Relaxed surfaces of Sr2IrO5 (Pnma)

Miller indices refer to the conventional cell with roughly a = 7.3 Å, b = 5.5 Å, c = 11.2 Å. A slab's termination, or an adsorbate's site, needn't be the most stable one. Unless it was free, the lattice is the bulk crystal's, which may come from another functional.

A (001) slab (4 Ir, 20 O and 8 Sr atoms), relaxed in r2SCAN with the first 14 atoms held:
32
Lattice="5.4868 0 0 0 7.1612 0 0 0 25.6152" pbc="T T F"
Ir 4.115 1.285 10.729
Sr 4.115 4.787 10.953
O 1.372 5.112 11.187
O 2.751 2.418 11.295
O 5.479 2.418 11.295
O 4.115 0.3 12.333
Sr 1.372 0.142 12.407
Sr 1.372 3.723 13.208
O 4.115 3.881 13.282
O 2.751 5.999 14.321
O 5.479 5.999 14.321
O 1.372 1.532 14.428
Sr 4.115 1.206 14.663
Ir 4.115 4.866 14.886
O 1.372 7.01 7.817
Sr 4.115 6.755 7.959
O 0.034 4.755 8.782
O 2.71 4.755 8.782
O 4.115 1.924 8.914
Sr 1.372 2.486 9.169
Ir 1.372 5.905 9.377
O 2.769 7.101 10.11
O 5.461 7.101 10.11
O 2.769 3.52 15.505
O 5.461 3.52 15.505
Ir 1.372 2.325 16.238
Sr 1.372 6.067 16.446
O 4.115 5.505 16.701
O 0.034 1.174 16.833
O 2.71 1.174 16.833
Sr 4.115 3.175 17.656
O 1.372 3.43 17.799

A (101) slab (8 Ir, 40 O and 16 Sr atoms), relaxed in r2SCAN with the first 28 atoms held:
64
Lattice="5.4868 0 0 0 13.1394 0 0 0 26.812" pbc="T T F"
Ir 4.115 7.837 11.113
O 1.372 4.495 11.395
O 4.115 2.067 11.504
Sr 4.115 4.519 11.567
O 2.751 8.928 11.755
O 5.479 8.928 11.755
Sr 1.372 11.244 11.806
Ir 4.115 0.134 11.85
Sr 1.372 2.048 11.905
O 4.115 11.392 11.898
O 4.115 6.736 12.74
Sr 1.372 7.11 12.885
O 2.751 0.277 13.108
O 5.479 0.277 13.108
O 0.008 3.626 13.704
O 2.736 3.626 13.704
Sr 4.115 9.932 13.927
O 1.372 10.307 14.072
Sr 4.115 1.855 14.907
O 1.372 5.651 14.914
Ir 1.372 3.769 14.962
Sr 4.115 5.799 15.006
O 0.008 8.114 15.057
O 2.736 8.114 15.057
Sr 1.372 12.524 15.245
O 1.372 1.836 15.308
O 4.115 12.548 15.417
Ir 1.372 9.205 15.699
O 2.767 12.924 7.791
O 5.463 12.924 7.791
O 1.372 6.42 8.099
Sr 4.115 6.206 8.253
Sr 4.115 1.848 8.918
Ir 1.372 13.021 8.945
O 1.372 1.74 9.1
O 2.797 4.234 9.067
O 5.433 4.234 9.067
Sr 4.115 11.242 9.185
O 4.115 8.657 9.309
O 1.372 10.995 9.271
Sr 1.372 8.572 9.451
Ir 1.372 5.244 9.655
O 2.756 6.574 10.393
O 5.474 6.574 10.393
O 2.754 13.061 10.43
O 5.476 13.061 10.43
O 0.01 3.981 16.382
O 2.733 3.981 16.382
O 0.012 10.468 16.419
O 2.731 10.468 16.419
Ir 4.115 11.798 17.157
Sr 4.115 8.471 17.361
O 4.115 6.047 17.541
O 1.372 8.386 17.503
Sr 1.372 5.8 17.628
O 4.115 2.163 17.712
O 0.054 12.809 17.745
O 2.69 12.809 17.745
Sr 1.372 2.055 17.894
Ir 4.115 4.021 17.867
Sr 1.372 10.836 18.559
O 4.115 10.622 18.713
O 0.024 4.119 19.021
O 2.719 4.119 19.021

A (102) slab (12 Ir, 60 O and 24 Sr atoms), relaxed in r2SCAN with the first 38 atoms held:
96
Lattice="5.4868 0 0 0 18.0691 0 0 0 28.4982" pbc="T T F"
O 4.115 12.805 12.031
Sr 1.372 13.207 12.043
O 0 5.676 12.066
O 2.743 5.676 12.066
Sr 4.115 16.215 12.089
O 1.372 16.616 12.101
O 4.115 7.992 12.416
Sr 1.372 1.028 12.47
O 4.115 1.108 12.625
Sr 1.372 8.107 12.801
Ir 4.115 6.283 13.386
O 0.008 14.876 13.759
O 2.736 14.876 13.759
Sr 1.372 4.354 14.018
O 0.008 10.193 13.974
O 2.736 10.193 13.974
Ir 1.372 16.118 14.001
O 4.115 4.524 14.056
O 0 17.549 14.249
O 2.743 17.549 14.249
O 1.372 12.505 14.442
Ir 4.115 0.911 14.497
O 2.751 6.836 14.524
O 5.479 6.836 14.524
Sr 4.115 12.675 14.48
O 2.751 2.153 14.74
O 5.479 2.153 14.74
Ir 1.372 10.746 15.113
Sr 4.115 8.922 15.697
O 1.372 15.921 15.873
Sr 4.115 16.001 16.028
O 1.372 9.037 16.082
O 4.115 0.413 16.397
Sr 1.372 0.814 16.409
O 0 11.353 16.432
O 2.743 11.353 16.432
Sr 4.115 3.822 16.455
O 1.372 4.223 16.467
O 4.829 1.328 7.684
O 1.48 10.939 7.739
Sr 4.062 10.702 7.916
O 2.402 0.231 8.195
O 3.964 13.238 8.178
Sr 1.342 13.267 8.405
Sr 1.315 2.474 8.791
Ir 4.053 0.57 9.082
O 0.049 9.047 9.131
O 2.881 9.247 9.479
O 4.151 16.883 9.547
O 2.719 4.538 9.597
O 5.485 4.514 9.62
Ir 1.334 10.282 9.586
Sr 1.303 16.648 9.687
O 5.306 11.649 9.796
Sr 4.122 6.927 10.03
O 1.378 6.865 10.147
O 2.51 11.904 10.093
Ir 4.056 13.216 10.105
O 0.206 0.824 10.17
O 3.128 1.642 10.204
O 0.028 14.431 10.223
O 2.761 14.569 10.326
Ir 1.372 5.11 10.728
O 1.189 10.072 11.44
Sr 4.139 3.433 11.56
O 1.356 3.354 11.705
Sr 4.06 10.301 11.711
Sr 1.316 6.728 16.787
O 4.1 13.675 16.793
Sr 1.395 13.596 16.938
O 3.932 6.958 17.058
Ir 4.116 11.919 17.771
O 0.017 2.46 18.172
O 2.771 2.598 18.276
O 0.384 15.387 18.293
O 2.949 16.205 18.328
Ir 1.312 3.813 18.393
O 5.253 5.125 18.405
O 4.122 10.163 18.351
Sr 1.379 10.102 18.468
O 2.562 5.38 18.702
Sr 4.046 0.381 18.811
Ir 4.077 6.747 18.912
O 2.741 12.514 18.878
O 5.463 12.491 18.901
O 1.407 0.146 18.951
O 0.137 7.781 19.02
O 2.792 7.982 19.368
Ir 1.309 16.459 19.416
Sr 4.058 14.555 19.707
Sr 4.086 3.762 20.093
O 1.22 3.791 20.32
O 5.145 16.798 20.303
Sr 1.318 6.327 20.583
O 4.224 6.09 20.759
O 2.085 15.7 20.814

A (100) slab (8 Ir, 40 O and 16 Sr atoms), relaxed in r2SCAN with the first 32 atoms held:
64
Lattice="5.4868 0 0 0 11.0164 0 0 0 30.9783" pbc="T T F"
O 4.115 1.134 12.167
Ir 1.372 4.832 12.414
Sr 1.372 0.899 12.493
O 2.751 9.775 12.536
O 5.479 9.775 12.536
O 1.372 3.229 13.399
Sr 4.115 3.155 13.556
O 0 5.508 13.699
O 2.743 5.508 13.699
Sr 1.372 7.862 13.841
O 4.115 7.788 13.999
O 0.008 1.241 14.861
O 2.736 1.241 14.861
Sr 4.115 10.117 14.905
Ir 4.115 6.184 14.984
O 1.372 9.882 15.23
O 4.115 4.374 15.748
Ir 1.372 0.676 15.994
Sr 1.372 4.609 16.073
O 2.751 6.749 16.117
O 5.479 6.749 16.117
O 1.372 2.28 16.979
Sr 4.115 2.354 17.137
O 0 0 17.279
O 2.743 0 17.279
Sr 1.372 8.663 17.422
O 4.115 8.737 17.58
O 0.008 4.267 18.442
O 2.736 4.267 18.442
Sr 4.115 6.407 18.485
Ir 4.115 10.34 18.565
O 1.372 6.642 18.811
O 2.778 1.47 7.947
O 5.452 1.47 7.947
O 1.372 10.054 8.046
Sr 4.115 10.402 8.019
Ir 1.372 0.807 8.906
Sr 4.115 2.511 9.95
O 2.775 10.93 10.112
O 5.455 10.93 10.112
O 1.372 2.173 10.194
Sr 1.372 8.837 10.327
O 4.115 8.642 10.385
O 2.781 4.326 11.335
O 5.45 4.326 11.335
Ir 4.115 10.342 11.404
O 1.372 6.694 11.633
Sr 4.115 6.499 11.676
Sr 1.372 0.991 19.302
O 4.115 1.186 19.345
Ir 1.372 4.834 19.574
O 0.037 9.835 19.643
O 2.706 9.835 19.643
O 1.372 3.134 20.593
Sr 4.115 3.328 20.651
O 4.115 7.681 20.785
O 0.032 5.422 20.866
O 2.712 5.422 20.866
Sr 1.372 8.019 21.029
Ir 4.115 6.316 22.072
O 4.115 4.546 22.932
Sr 1.372 4.894 22.959
O 0.034 6.979 23.031
O 2.709 6.979 23.031
